Relaxed point defects in Ca4Li4Sb3As (Pmn21)

Each is one defect in a periodic cell, named by the atoms that it adds and removes. Nearby atoms may have rearranged, and its site needn't be the most stable one. Unless it was free, the lattice is the bulk crystal's, which may come from another functional.

As in place of one Li atom (As5Ca16Li15Sb12, charge -1, atomic moments summing to 0.5 μB), loosely relaxed in r2SCAN+rVV10:
48
Lattice="0 -8.1702 -7.5204 0 8.1702 -7.5204 9.0904 0 -7.5204" pbc="T T T"
Ca 9.021 -0.389 -18.933
Li 6.927 1.517 -17.645
As 9.026 -5.271 -17.028
Sb 6.771 -1.22 -16.8
Li 9.037 -2.707 -16.297
Li 9.057 5.472 -16.346
Li 4.509 -2.586 -16.036
Ca 9.013 -7.751 -15.135
Ca 4.518 0.461 -15.101
Ca 7.007 3.557 -15.086
Ca 6.822 -4.439 -15.004
Li 2.317 -1.474 -13.879
Li 6.692 -1.498 -13.9
Li 6.484 6.583 -13.878
As 4.853 4.527 -13.443
Sb 8.995 -2.886 -13.33
As 4.498 -2.829 -13.333
Sb 9.02 5.351 -13.346
Sb 6.775 -6.872 -13.024
Sb 2.208 1.218 -13.042
Sb 6.834 1.172 -13
Li 4.52 -5.346 -12.595
Li 4.506 2.412 -12.273
Li 0.003 2.687 -12.268
Li 9.019 2.684 -12.267
Ca 4.513 -0.536 -11.419
Ca 2.442 4.639 -11.403
Ca 2.255 -3.723 -11.289
Ca 6.751 -3.711 -11.272
Ca 4.478 8.064 -11.27
Ca 6.809 4.413 -11.202
Li 2.161 1.55 -10.189
Li 2.078 -6.607 -10.055
Li 6.858 1.468 -10.112
Sb 4.52 -5.302 -9.596
As 0.006 2.845 -9.551
Sb 4.508 2.93 -9.546
Sb 2.235 -1.256 -9.365
Sb 6.768 -1.24 -9.259
Sb 2.241 6.969 -9.236
Li 4.556 -2.627 -8.436
Ca 0.091 0.315 -7.574
Ca 4.423 0.514 -7.632
Ca 2.202 -4.346 -7.455
Ca 2.169 3.775 -7.529
As 3.53 -1.667 -5.936
Sb 2.189 1.469 -5.448
Ca 0.034 -0.427 -3.9

As in place of one Ca atom (As5Ca15Li16Sb12, charge +1), relaxed in r2SCAN+rVV10:
48
Lattice="0 -8.1702 -7.5204 0 8.1702 -7.5204 9.0904 0 -7.5204" pbc="T T T"
Li 9.063 2.675 -19.746
Ca 9.034 -0.372 -18.895
Li 6.894 1.472 -17.578
As 9.053 2.872 -17.043
Sb 6.853 -1.268 -16.735
Li 4.544 -2.634 -16.045
Ca 9.066 -7.808 -15.127
Ca 4.583 0.386 -15.128
Ca 6.821 -4.418 -14.969
Ca 6.862 3.778 -14.983
Li 2.377 -1.483 -13.89
Li 6.77 -1.482 -13.872
Li 6.749 6.712 -13.849
As 4.556 -2.837 -13.282
As 4.634 5.375 -13.241
Sb 2.251 1.394 -13.145
Sb 6.798 -6.881 -12.985
Sb 6.872 1.292 -12.97
Li 4.583 2.779 -12.591
Li 4.504 -5.443 -12.527
Ca 4.625 -0.421 -11.398
Ca 4.545 7.734 -11.395
Ca 2.374 4.503 -11.324
Ca 6.735 4.53 -11.284
Ca 2.346 -3.652 -11.223
Ca 6.763 -3.715 -11.238
Li 2.205 -6.739 -10.157
Li 6.892 1.445 -10.07
Li 2.165 1.593 -10.103
Sb 4.567 2.878 -9.581
Sb 4.466 -5.329 -9.498
As 0.117 -5.343 -9.407
Sb 2.284 -1.102 -9.387
Sb 6.811 -1.27 -9.241
Sb 2.282 6.917 -9.24
Li 0.006 5.44 -8.778
Li 0.149 -2.731 -8.671
Li 4.332 -2.746 -8.388
As 1.966 -4.855 -7.705
Ca 4.547 0.393 -7.611
Ca 0.027 0.455 -7.636
Ca 2.235 3.722 -7.483
Li 2.385 -1.709 -6.514
Sb 0.015 -2.911 -5.811
Sb 0.028 5.339 -5.769
Sb 2.279 1.215 -5.514
Li 0.076 2.659 -4.835
Ca 0.034 -0.464 -3.882

As in place of one Ca atom (As5Ca15Li16Sb12, charge -1), loosely relaxed in r2SCAN+rVV10:
48
Lattice="0 -8.1702 -7.5204 0 8.1702 -7.5204 9.0904 0 -7.5204" pbc="T T T"
Li 6.951 1.459 -17.58
As 9.045 -5.363 -17.197
As 9.065 2.872 -16.998
Sb 6.84 -1.261 -16.715
Li 9.088 5.469 -16.312
Li 4.54 -2.614 -16.019
Ca 4.424 0.467 -15.139
Ca 6.866 -4.36 -14.994
Ca 6.857 3.817 -15.005
Li 2.366 -1.477 -13.838
Li 6.688 -1.427 -13.847
Li 6.802 6.753 -13.837
As 4.524 -2.841 -13.266
Sb 9.032 -2.8 -13.231
As 4.669 5.429 -13.194
Sb 6.839 -6.85 -12.998
Sb 6.787 1.314 -13.033
Sb 2.278 1.285 -12.88
Li 4.537 2.833 -12.673
Li 4.524 -5.42 -12.591
Li -0.001 2.698 -12.262
Ca 4.544 -0.394 -11.364
Ca 9.045 -0.368 -11.365
Ca 4.588 7.757 -11.377
Ca 6.763 -3.654 -11.258
Ca 0.004 -0.392 -11.334
Ca 2.344 4.453 -11.325
Ca 2.302 -3.675 -11.213
Ca 6.771 4.503 -11.238
Li 2.19 -6.798 -10.185
Li 6.844 1.452 -10.077
Li 2.172 1.541 -10.036
Sb 4.561 -5.343 -9.638
Sb 4.564 2.884 -9.509
Sb 2.287 -1.144 -9.29
Sb 2.277 6.888 -9.264
Sb 6.805 -1.25 -9.212
Li 0.5 -3.033 -8.437
Li 4.099 -2.95 -8.252
As 2.143 -5.34 -8.101
Ca 0.117 -7.67 -7.631
Ca 4.548 0.333 -7.583
Ca 0.002 0.369 -7.6
Ca 2.224 3.726 -7.481
Li 2.362 -1.692 -6.417
Sb 0.022 5.344 -5.782
Sb 2.276 1.237 -5.508
Li 0.016 2.657 -4.873

As in place of one Ca atom (As5Ca15Li16Sb12, charge -3), loosely relaxed in r2SCAN+rVV10:
48
Lattice="0 -8.1702 -7.5204 0 8.1702 -7.5204 9.0904 0 -7.5204" pbc="T T T"
Li 9.083 2.705 -19.727
Ca 9.039 -0.476 -18.856
Li 6.984 1.504 -17.631
As 8.882 -5.345 -17.313
As 9.066 2.892 -16.984
Sb 6.776 -1.244 -16.761
Li 9.056 5.555 -16.27
Li 4.493 -2.588 -16.023
Ca 4.468 0.451 -15.165
Ca 6.964 -4.291 -15.144
Ca 9.052 0.307 -15.123
Ca 6.793 3.789 -15.11
Li 2.3 -1.449 -13.864
Li 6.657 -1.414 -13.872
Li 6.841 6.798 -13.886
As 4.487 -2.766 -13.308
Sb 9.07 5.31 -13.344
Sb 9.047 -2.751 -13.24
Sb 6.871 -6.8 -13.087
Sb 6.71 1.316 -13.078
Li 4.405 2.898 -13.065
As 4.676 5.576 -13.149
Li 4.543 -5.347 -12.774
Sb 2.186 1.181 -12.742
Li 9.015 2.669 -12.411
Ca 4.494 -0.395 -11.361
Ca 4.567 7.917 -11.375
Ca 6.749 -3.604 -11.316
Ca 9.046 -0.246 -11.33
Ca 2.362 4.465 -11.317
Ca 6.713 4.462 -11.283
Ca 2.266 -3.733 -11.239
Li 6.771 1.502 -10.137
Li 2.128 1.497 -9.974
Li 2.165 -6.559 -9.903
Sb 4.66 -5.334 -9.897
Sb 4.498 2.896 -9.468
Sb 2.234 -1.247 -9.253
Sb 2.242 6.956 -9.278
Sb 6.787 -1.22 -9.249
Li 4.009 -3.063 -8.158
Li 1.089 -3.728 -8.117
Ca 0.196 -7.392 -7.661
As 2.929 -5.462 -7.626
Ca 4.535 0.301 -7.593
Ca 2.164 3.74 -7.512
Li 2.361 -1.57 -6.336
Sb 2.239 1.283 -5.552

As in place of one Ca atom (As5Ca15Li16Sb12, charge -5), relaxed in r2SCAN+rVV10:
48
Lattice="0 -8.1702 -7.5204 0 8.1702 -7.5204 9.0904 0 -7.5204" pbc="T T T"
Li 7.155 1.534 -17.653
Sb 6.592 -1.613 -16.833
Li 9.082 5.726 -16.081
Li 4.295 -2.845 -15.933
Ca 7.312 3.186 -15.137
Ca 6.768 -4.3 -14.953
Ca 4.653 0.192 -14.994
Li 7.787 -0.563 -14.622
Li 2.321 -1.665 -13.858
Li 6.763 6.497 -13.863
Sb 9.083 -2.836 -13.444
As 4.495 -2.917 -13.229
As 4.582 5.248 -13.22
Sb 9.088 5.157 -13.244
Sb 6.86 -6.988 -12.985
Sb 2.235 1.176 -12.974
Sb 6.738 1.212 -12.77
Li 4.625 -5.504 -12.491
Li 4.472 2.676 -12.486
Li 0.003 2.724 -12.333
Li 9.086 2.492 -12.153
Ca 2.385 -3.925 -11.271
Ca 6.762 -3.516 -11.288
Ca 4.505 -0.485 -11.332
Ca 6.697 4.274 -11.269
Ca 2.333 4.665 -11.287
Ca 4.579 7.705 -11.314
Ca 0.009 -0.591 -11.101
Li 1.935 1.574 -10.134
Li 2.231 -6.711 -9.96
Li 6.838 1.46 -9.959
As 0.004 3.793 -9.967
Sb 4.704 -5.479 -9.46
As 0 -5.356 -9.453
Sb 4.394 2.741 -9.439
Sb 2.527 -1.66 -9.315
Sb 2.293 7.012 -9.154
Sb 6.783 -1.152 -9.147
Li 0.002 -2.672 -8.726
As 0.033 0.99 -8.57
Li 4.81 -2.878 -8.387
Ca 0.003 -7.644 -7.577
Ca 1.809 3.231 -7.59
Ca 4.426 0.213 -7.487
Ca 2.322 -4.313 -7.419
Li 1.341 -0.589 -7.114
Sb 2.341 1.208 -5.252
Ca 0.002 -0.558 -3.798

As in place of one Ca atom (As5Ca15Li16Sb12, charge -2, atomic moments summing to 0.5 μB), loosely relaxed in r2SCAN+rVV10:
48
Lattice="0 -8.1702 -7.5204 0 8.1702 -7.5204 9.0904 0 -7.5204" pbc="T T T"
Li 7.011 1.499 -17.615
Sb 6.919 -1.271 -16.744
Li 4.625 -2.613 -15.987
Ca 4.55 0.499 -15.131
Ca 6.746 3.904 -15.074
Ca 7.027 -4.469 -15.043
Li 6.748 -1.458 -13.872
Li 2.435 -1.478 -13.844
Li 6.81 6.735 -13.812
As 4.587 -2.869 -13.282
As 4.635 5.412 -13.166
Sb 6.834 1.318 -13.06
Sb 6.882 -6.907 -13.027
Sb 2.39 1.185 -12.902
Li 4.609 -5.417 -12.581
Li 0.116 2.675 -12.644
Li 4.565 2.76 -12.527
Ca 4.589 -0.518 -11.38
Ca 6.856 -3.734 -11.251
Ca 0.095 -0.362 -11.347
Ca 2.361 4.46 -11.276
Ca 6.801 4.479 -11.275
Ca 4.606 7.831 -11.339
Ca 2.315 -3.748 -11.148
Li 6.778 1.416 -10.137
Li 2.266 1.516 -10.076
As 8.951 2.697 -9.965
Li 2.232 -6.628 -9.933
Sb 4.655 -5.384 -9.667
As 0.061 2.898 -9.503
Sb 4.599 2.897 -9.496
Sb 6.873 -1.266 -9.253
Sb 2.354 -1.177 -9.259
Sb 2.339 6.943 -9.243
Li 0.052 5.474 -8.78
Li 0.249 -2.633 -8.534
As 0.961 -4.988 -7.799
Li 3.322 -3.692 -7.833
Ca 0.07 -7.742 -7.601
Ca 4.609 0.256 -7.614
Ca 0.061 0.474 -7.639
Ca 2.298 3.748 -7.483
Li 2.392 -1.525 -6.333
Sb 0.051 5.368 -5.811
Sb 0 -2.705 -5.672
Sb 2.342 1.268 -5.535
Li 0.065 2.708 -5.065
Ca 0.036 -0.243 -3.799

As in place of one Ca atom (As5Ca15Li16Sb12, charge -4, atomic moments summing to 0.4 μB), relaxed in r2SCAN+rVV10:
48
Lattice="0 -8.1702 -7.5204 0 8.1702 -7.5204 9.0904 0 -7.5204" pbc="T T T"
Li 7.04 1.448 -17.63
As 9.086 3.599 -17.426
Sb 6.625 -1.58 -16.835
Li 9.086 -2.734 -16.269
Li 4.326 -2.828 -15.947
Ca 7.209 3.28 -15.086
Ca 4.638 0.2 -15.003
Ca 6.767 -4.304 -14.935
Li 7.781 -0.495 -14.636
Li 2.326 -1.657 -13.859
Li 6.763 6.503 -13.859
Sb 9.085 -2.808 -13.399
As 4.489 -2.934 -13.236
As 4.583 5.24 -13.229
Sb 6.855 -6.987 -12.982
Sb 2.241 1.179 -12.975
Sb 6.741 1.227 -12.78
Li 4.618 -5.513 -12.481
Li 4.477 2.666 -12.481
Li 0.004 2.703 -12.346
Ca 2.381 -3.909 -11.261
Ca 6.751 -3.561 -11.284
Ca 4.527 -0.514 -11.34
Ca 9.089 -0.484 -11.327
Ca 6.704 4.274 -11.269
Ca 2.338 4.611 -11.28
Ca 4.56 7.674 -11.326
Ca 0.002 -0.562 -11.148
Li 2.073 1.433 -10.109
Li 2.23 -6.714 -9.956
Li 6.846 1.453 -9.956
Sb 4.68 -5.46 -9.455
As 0.001 -5.36 -9.451
Sb 4.418 2.739 -9.437
Sb 2.482 -1.605 -9.311
Sb 6.801 -1.194 -9.162
Sb 2.281 6.981 -9.17
As 0.034 1.195 -8.653
Li 0.004 5.664 -8.566
Li 4.766 -2.847 -8.408
Ca 0.002 -7.67 -7.577
Ca 4.447 0.209 -7.487
Ca 1.902 3.296 -7.541
Ca 2.319 -4.309 -7.41
Li 1.34 -0.529 -7.106
Sb 0 5.172 -5.731
Sb 2.345 1.217 -5.255
Li 0 2.519 -4.652

Sb in place of one Li atom (As4Ca16Li15Sb13, charge -2), relaxed in r2SCAN+rVV10:
48
Lattice="0 -8.1702 -7.5204 0 8.1702 -7.5204 9.0904 0 -7.5204" pbc="T T T"
Li 9.087 2.694 -19.816
Ca 9.012 -0.396 -18.964
Ca 4.527 0.018 -18.664
Li 6.98 1.542 -17.653
As 9.012 -5.261 -17.04
Sb 6.795 -1.203 -16.773
Li 9.056 -2.725 -16.323
Li 9.038 5.49 -16.313
Li 4.51 -2.553 -16.032
Ca 9.005 -7.729 -15.135
Ca 4.508 0.521 -15.077
Ca 7.02 3.51 -15.094
Ca 6.832 -4.432 -15.024
Li 6.687 -1.516 -13.905
Li 6.438 6.538 -13.872
Li 2.297 -1.458 -13.848
As 4.881 4.328 -13.516
As 4.482 -2.832 -13.353
Sb 8.986 5.35 -13.361
Sb 8.987 -2.9 -13.332
Sb 2.197 1.234 -13.053
Sb 6.788 -6.838 -13.033
Sb 6.865 1.111 -13.001
Li 4.525 -5.336 -12.611
Li 8.991 2.685 -12.251
Li 4.53 2.352 -12.244
Ca 4.506 -0.566 -11.437
Ca 2.236 -3.726 -11.309
Ca 6.747 -3.71 -11.29
Ca 6.728 4.465 -11.251
Ca 2.376 4.562 -11.312
Li 2.161 1.516 -10.196
Li 6.877 1.477 -10.143
Li 2.061 -6.582 -10.024
Sb 4.533 -5.294 -9.64
As 0.039 2.869 -9.562
Sb 2.22 -1.249 -9.454
Sb 4.511 2.941 -9.536
Sb 6.765 -1.231 -9.272
Sb 2.227 6.989 -9.18
Li 4.559 -2.646 -8.462
Ca 4.43 0.518 -7.659
Ca 0.14 0.265 -7.576
Ca 2.166 3.796 -7.516
Ca 2.266 -4.278 -7.412
Sb 3.487 -1.632 -5.829
Sb 2.181 1.494 -5.447
Ca 0.085 -0.462 -3.912

Sb in place of one Li atom (As4Ca16Li15Sb13, charge -4), loosely relaxed in r2SCAN+rVV10:
48
Lattice="0 -8.1702 -7.5204 0 8.1702 -7.5204 9.0904 0 -7.5204" pbc="T T T"
Li 9.039 2.602 -19.734
Ca 9.027 -0.384 -18.958
Li 6.878 1.498 -17.629
As 9.036 -5.274 -17.023
As 9.075 2.833 -17.033
Sb 6.807 -1.209 -16.775
Li 9.023 5.449 -16.346
Li 9.073 -2.724 -16.247
Li 4.554 -2.606 -16.055
Ca 9.054 -7.759 -15.161
Ca 4.541 0.431 -15.14
Ca 6.798 -4.519 -15.01
Ca 6.902 3.577 -14.968
Li 6.72 -1.579 -13.928
Li 6.572 6.609 -13.885
Li 2.347 -1.447 -13.78
Sb 9.032 5.402 -13.371
Sb 8.844 -3.133 -13.292
As 4.511 -2.835 -13.344
As 5.007 4.699 -13.216
Sb 2.256 1.266 -13.055
Sb 6.738 -6.95 -13.044
Sb 6.907 1.038 -13.032
Li 4.57 -5.36 -12.504
Li 4.704 2.469 -12.368
Li 8.988 2.725 -12.255
Ca 4.558 -0.512 -11.446
Ca 2.443 4.566 -11.443
Ca 4.442 7.779 -11.437
Ca 2.27 -3.672 -11.295
Ca 6.718 -3.69 -11.208
Ca 6.85 4.469 -11.153
Li 6.927 1.439 -10.176
Li 2.161 1.573 -10.202
Li 2.124 -6.591 -10.075
Sb 4.533 -5.288 -9.551
Sb 2.224 -1.213 -9.584
Sb 4.533 2.905 -9.557
Sb 6.771 -1.218 -9.258
Sb 2.256 6.935 -9.203
Li 4.501 -2.559 -8.294
Ca 0.226 0.344 -7.569
Ca 4.312 0.535 -7.634
Ca 2.206 3.847 -7.523
Ca 2.285 -4.328 -7.384
Sb 2.639 -1.479 -6.062
Sb 2.211 1.744 -5.403
Ca 0.234 -0.524 -4.094

Sb in place of one Li atom (As4Ca16Li15Sb13, charge -1, atomic moments summing to 0.5 μB), relaxed in r2SCAN+rVV10:
48
Lattice="0 -8.1702 -7.5204 0 8.1702 -7.5204 9.0904 0 -7.5204" pbc="T T T"
Li 9.08 2.668 -19.799
Ca 9.018 -0.399 -18.929
Ca 4.517 -0.022 -18.707
Li 6.96 1.533 -17.638
As 9.027 -5.265 -17.031
Sb 6.79 -1.21 -16.782
Li 9.048 -2.713 -16.292
Li 9.048 5.481 -16.325
Li 4.516 -2.568 -16.044
Ca 9.01 -7.755 -15.137
Ca 4.519 0.465 -15.082
Ca 7.003 3.538 -15.077
Ca 6.827 -4.436 -15.02
Li 2.307 -1.472 -13.867
Li 6.701 -1.512 -13.897
Li 6.466 6.566 -13.887
As 4.827 4.458 -13.485
Sb 8.987 -2.926 -13.336
As 4.49 -2.822 -13.343
Sb 9.002 5.356 -13.347
Sb 6.783 -6.862 -13.023
Sb 6.857 1.141 -12.997
Sb 2.205 1.195 -13.02
Li 4.53 -5.329 -12.597
Li 4.521 2.385 -12.282
Li 9.005 2.69 -12.247
Ca 4.52 -0.555 -11.42
Ca 2.253 -3.717 -11.289
Ca 6.751 -3.714 -11.271
Ca 2.366 4.549 -11.339
Ca 6.772 4.448 -11.233
Li 2.171 1.525 -10.166
Li 2.064 -6.603 -10.058
Li 6.887 1.476 -10.145
Sb 4.525 -5.312 -9.603
As 0.026 2.862 -9.554
Sb 4.517 2.955 -9.565
Sb 2.249 -1.25 -9.349
Sb 6.777 -1.233 -9.271
Sb 2.241 6.973 -9.221
Li 4.572 -2.663 -8.48
Ca 4.505 0.576 -7.671
Ca 0.102 0.336 -7.588
Ca 2.197 -4.41 -7.457
Ca 2.178 3.802 -7.522
Sb 3.349 -1.57 -5.939
Sb 2.188 1.515 -5.446
Ca 0.083 -0.463 -3.927

Sb in place of one Ca atom (As4Ca15Li16Sb13, charge -1), loosely relaxed in r2SCAN+rVV10:
48
Lattice="0 -8.1702 -7.5204 0 8.1702 -7.5204 9.0904 0 -7.5204" pbc="T T T"
Ca 9.089 -0.389 -18.872
Li 6.96 1.474 -17.594
As 8.971 -5.298 -17.243
As 9.071 2.894 -17.014
Sb 6.843 -1.246 -16.731
Li 9.085 5.489 -16.303
Li 4.532 -2.599 -16.034
Ca 4.431 0.477 -15.15
Ca 6.84 -4.384 -15.016
Ca 6.853 3.807 -15.014
Li 2.362 -1.473 -13.863
Li 6.684 -1.432 -13.874
Li 6.798 6.757 -13.859
As 4.522 -2.844 -13.289
Sb 9.016 -2.808 -13.263
As 4.679 5.425 -13.213
Sb 6.781 1.298 -13.054
Sb 6.836 -6.853 -13.015
Sb 2.291 1.24 -12.813
Li 4.525 -5.412 -12.604
Li 4.551 2.805 -12.579
Li 9.086 2.671 -12.401
Li 0.002 2.69 -12.267
Ca 4.552 -0.429 -11.364
Ca 9.05 -0.364 -11.388
Ca 4.571 7.768 -11.396
Ca 6.778 -3.657 -11.26
Ca 2.334 4.468 -11.325
Ca 2.292 -3.662 -11.241
Ca 6.772 4.521 -11.247
Li 2.165 -6.746 -10.182
Li 6.828 1.476 -10.118
Li 2.176 1.55 -10.031
Sb 4.598 -5.331 -9.672
Sb 4.552 2.901 -9.529
Sb 2.281 -1.13 -9.3
Sb 2.272 6.921 -9.273
Sb 6.801 -1.239 -9.228
Li 0.257 -2.836 -8.579
Li 4.222 -2.86 -8.343
Sb 2.151 -5.186 -7.931
Ca 0.096 -7.653 -7.648
Ca 4.529 0.346 -7.596
Ca 0.016 0.405 -7.608
Ca 2.221 3.731 -7.495
Li 2.358 -1.821 -6.52
Sb 0.017 5.358 -5.807
Sb 2.269 1.255 -5.521

Sb in place of one Ca atom (As4Ca15Li16Sb13, charge -3), loosely relaxed in r2SCAN+rVV10:
48
Lattice="0 -8.1702 -7.5204 0 8.1702 -7.5204 9.0904 0 -7.5204" pbc="T T T"
Li 7.03 1.519 -17.633
Sb 6.886 -1.24 -16.749
Li 4.622 -2.578 -15.957
Ca 4.316 0.694 -15.166
Ca 7.131 -4.478 -15.109
Ca 6.783 3.88 -15.111
Li 6.632 -1.402 -13.908
Li 2.432 -1.473 -13.836
Li 6.777 6.739 -13.828
As 4.537 -2.856 -13.274
Sb 8.994 -2.575 -13.168
As 4.622 5.459 -13.178
Sb 6.888 -6.89 -13.063
Sb 6.742 1.347 -13.111
Sb 2.357 1.182 -12.728
Li 4.612 -5.396 -12.646
Li 9.089 2.723 -12.604
Li 4.535 2.819 -12.52
Ca 4.595 -0.507 -11.374
Ca 6.858 -3.695 -11.306
Ca 0.05 -0.364 -11.316
Ca 9.068 -0.173 -11.323
Ca 2.294 4.46 -11.298
Ca 6.785 4.521 -11.277
Ca 4.603 7.859 -11.341
Ca 2.299 -3.755 -11.195
Li 6.783 1.477 -10.157
Li 2.225 -6.648 -10.008
Li 2.245 1.527 -9.98
As 8.921 2.828 -10.018
Sb 4.725 -5.34 -9.782
As 0.054 2.899 -9.461
Sb 4.593 2.927 -9.483
Sb 6.845 -1.255 -9.257
Sb 2.337 -1.186 -9.269
Sb 2.326 6.918 -9.27
Li 0.032 5.47 -8.833
Li 0.347 -2.801 -8.5
Li 3.563 -3.477 -7.984
Sb 1.437 -5.349 -7.722
Ca 0.056 -7.878 -7.596
Ca 4.588 0.271 -7.613
Ca 0.016 0.406 -7.611
Ca 2.273 3.77 -7.497
Li 2.352 -1.556 -6.345
Sb 0.03 5.401 -5.84
Sb 2.316 1.286 -5.55
Li 0.092 -5.439 -5.268

Sb in place of one Ca atom (As4Ca15Li16Sb13, charge -5), loosely relaxed in r2SCAN+rVV10:
48
Lattice="0 -8.1702 -7.5204 0 8.1702 -7.5204 9.0904 0 -7.5204" pbc="T T T"
Ca 9.014 -0.663 -18.82
Li 7.003 1.533 -17.708
As 8.85 -5.297 -17.373
Sb 6.729 -1.179 -16.796
Li 4.506 -2.54 -16.071
Ca 6.951 -4.308 -15.122
Ca 9.066 0.309 -15.147
Ca 4.298 0.732 -15.126
Ca 6.741 3.891 -15.129
Li 2.415 -1.757 -14.059
Li 6.547 -1.312 -13.972
Li 6.903 6.847 -13.909
As 4.619 -2.963 -13.431
Sb 9.066 5.241 -13.445
Sb 8.9 -2.41 -13.267
As 4.733 5.74 -13.231
Sb 6.937 -6.817 -13.121
Sb 6.676 1.402 -13.128
Li 4.626 -5.394 -12.693
Sb 2.263 0.337 -12.675
Li 4.222 2.446 -12.481
Li 9.014 2.71 -12.476
Li 0.293 2.453 -12.365
Ca 2.334 4.676 -11.495
Ca 6.951 -3.704 -11.352
Ca 2.326 -3.63 -11.365
Ca 4.62 -0.733 -11.359
Ca 6.676 4.478 -11.37
Ca 4.541 8.009 -11.373
Li 6.745 1.519 -10.21
Li 2.181 1.443 -10.148
Sb 4.698 -5.246 -9.854
As 0.042 2.943 -9.628
Sb 4.48 2.924 -9.618
Li 2.143 -6.078 -9.424
Sb 6.899 -1.196 -9.278
Sb 2.278 7.045 -9.319
Sb 2.286 -1.217 -9.196
Li 0.044 5.556 -8.799
Li 0.76 -3.345 -8.305
Li 3.754 -3.292 -8.046
Ca 0.172 -7.499 -7.606
Ca 4.561 0.239 -7.619
Ca 2.187 3.636 -7.633
Sb 2.191 -5.12 -6.78
Li 2.337 -1.611 -6.432
Sb 2.273 1.347 -5.602
Ca 0.025 -0.071 -3.793

Sb in place of one Ca atom (As4Ca15Li16Sb13, charge -2, atomic moments summing to 0.4 μB), loosely relaxed in r2SCAN+rVV10:
48
Lattice="0 -8.1702 -7.5204 0 8.1702 -7.5204 9.0904 0 -7.5204" pbc="T T T"
Li 7.004 1.514 -17.654
As 8.958 -5.319 -17.477
Sb 6.88 -1.235 -16.758
Li 4.61 -2.596 -15.99
Ca 4.467 0.571 -15.158
Ca 7.04 -4.483 -15.051
Ca 6.783 3.879 -15.102
Li 2.429 -1.481 -13.866
Li 6.688 -1.435 -13.912
Li 6.787 6.732 -13.834
As 4.559 -2.863 -13.295
Sb 9.031 -2.67 -13.203
As 4.633 5.443 -13.184
Sb 6.873 -6.912 -13.052
Sb 6.791 1.329 -13.095
Sb 2.373 1.159 -12.813
Li 4.599 -5.416 -12.618
Li 0.059 2.664 -12.477
Li 4.549 2.793 -12.55
Ca 4.607 -0.498 -11.381
Ca 4.59 7.847 -11.36
Ca 6.811 -3.693 -11.277
Ca 0.048 -0.389 -11.347
Ca 2.353 4.486 -11.294
Ca 6.787 4.509 -11.28
Ca 2.315 -3.735 -11.208
Li 6.81 1.48 -10.152
Li 2.21 -6.619 -10.018
Li 2.246 1.528 -10.044
Sb 4.669 -5.365 -9.725
As 0.048 2.906 -9.528
Sb 4.589 2.911 -9.502
Sb 2.327 -1.172 -9.284
Sb 6.859 -1.245 -9.264
Sb 2.321 6.953 -9.266
Li 0.038 5.478 -8.825
Li 0.2 -2.69 -8.646
Li 3.588 -3.436 -7.996
Ca 0.043 -7.814 -7.593
Sb 1.324 -5.123 -7.575
Ca 4.587 0.269 -7.618
Ca 0.029 0.456 -7.64
Ca 2.276 3.753 -7.506
Li 2.354 -1.563 -6.373
Sb 0.039 5.382 -5.852
Sb 2.31 1.279 -5.548
Li 0.019 2.721 -5.051
Ca 0.003 -0.214 -3.821

Sb in place of one Ca atom (As4Ca15Li16Sb13, charge -4, atomic moments summing to 0.4 μB), loosely relaxed in r2SCAN+rVV10:
48
Lattice="0 -8.1702 -7.5204 0 8.1702 -7.5204 9.0904 0 -7.5204" pbc="T T T"
Ca 9.015 -0.605 -18.84
Li 7.004 1.534 -17.701
As 8.874 -5.312 -17.381
Sb 6.752 -1.196 -16.786
Li 4.51 -2.544 -16.064
Ca 9.065 0.315 -15.152
Ca 6.939 -4.322 -15.12
Ca 4.342 0.686 -15.139
Ca 6.778 3.87 -15.14
Li 2.395 -1.69 -14.019
Li 6.572 -1.339 -13.959
Li 6.874 6.82 -13.901
As 4.589 -2.936 -13.402
Sb 9.078 5.265 -13.425
Sb 8.928 -2.459 -13.268
As 4.713 5.689 -13.207
Sb 6.927 -6.822 -13.117
Sb 6.691 1.376 -13.131
Li 4.621 -5.397 -12.69
Sb 2.274 0.528 -12.683
Li 4.325 2.602 -12.538
Li 9.015 2.7 -12.486
Li 0.203 2.57 -12.384
Ca 2.332 4.649 -11.472
Ca 4.629 -0.68 -11.382
Ca 4.549 7.995 -11.366
Ca 2.314 -3.718 -11.332
Ca 6.911 -3.693 -11.336
Ca 6.709 4.487 -11.339
Li 6.755 1.523 -10.213
Li 2.173 1.467 -10.106
Sb 4.693 -5.28 -9.835
As 0.036 2.939 -9.607
Sb 4.489 2.927 -9.613
Li 2.152 -6.253 -9.514
Sb 6.89 -1.202 -9.276
Sb 2.276 7.037 -9.305
Sb 2.293 -1.246 -9.242
Li 0.04 5.551 -8.803
Li 0.695 -3.309 -8.35
Li 3.774 -3.319 -8.019
Ca 0.125 -7.539 -7.63
Ca 4.569 0.249 -7.636
Ca 2.201 3.669 -7.614
Sb 2.148 -5.23 -6.811
Li 2.348 -1.522 -6.393
Sb 2.276 1.332 -5.613
Ca 0.014 -0.093 -3.805
